Relaxed structures: Fm-3m Ir2P(100) on Fd-3m Si(100)

1 cell of Ir2P(100) on 1 of Si(100), with [01-1] along [011]; the film is strained by −1.8% and −1.8% in the plane and +0.7% along its normal. The learned potential PET-MAD placed the film on the substrate, for up to three pairs of terminations. DFT then relaxed up to 6 Å on each side of the interface, with the rest of the substrate held and the rest of the film rigid, and the same atoms of each slab alone.

The interface (2 H, 10 Ir, 5 P and 17 Si atoms), relaxed in r2SCAN+rVV10:
34
Lattice="3.8403 0 0 0 3.8403 0 0 0 50.4" pbc="T T F"
H 1.923 1.659 6.85
H 1.915 3.691 8
Si 1.92 2.223 8.223
Si 3.839 1.895 9.515
Si 0 3.818 10.871
Si 1.92 0.002 12.227
Si 1.92 1.92 13.582
Si 0 1.92 14.939
Si 0 0 16.297
Si 1.92 0 17.655
Si 1.92 1.92 19.013
Si 0 1.92 20.37
Si 0 0 21.728
Si 1.92 0 23.086
Si 1.92 1.92 24.444
Si 3.84 1.918 25.804
Si 3.839 3.838 27.159
Si 1.918 0.002 28.478
Si 1.913 1.921 29.833
Ir 1.913 0 31.152
Ir 3.833 1.921 31.201
P 3.833 0.001 32.55
Ir 1.912 0.002 33.94
Ir 3.832 1.922 33.994
P 1.911 1.922 35.347
Ir 1.911 0.002 36.741
Ir 3.831 1.923 36.741
P 3.831 0.002 38.133
Ir 1.912 0.002 39.507
Ir 3.833 1.922 39.507
P 1.912 1.923 40.913
Ir 1.911 0.001 42.292
Ir 3.832 1.922 42.293
P 3.83 0.001 43.587

The strained slab of Fm-3m Ir2P(100) alone (10 Ir and 5 P atoms), relaxed in r2SCAN+rVV10:
15
Lattice="3.8403 0 0 0 3.8403 0 0 0 25.6" pbc="T T F"
Ir 1.911 0.009 6.613
Ir 3.837 1.925 6.613
P 3.831 0.004 7.934
Ir 1.91 0.003 9.339
Ir 3.83 1.924 9.339
P 1.909 1.923 10.735
Ir 1.909 0.003 12.108
Ir 3.829 1.923 12.108
P 3.829 0.003 13.5
Ir 1.91 0.003 14.873
Ir 3.83 1.922 14.874
P 1.909 1.924 16.28
Ir 1.909 0.002 17.659
Ir 3.829 1.922 17.66
P 3.828 0.001 18.953
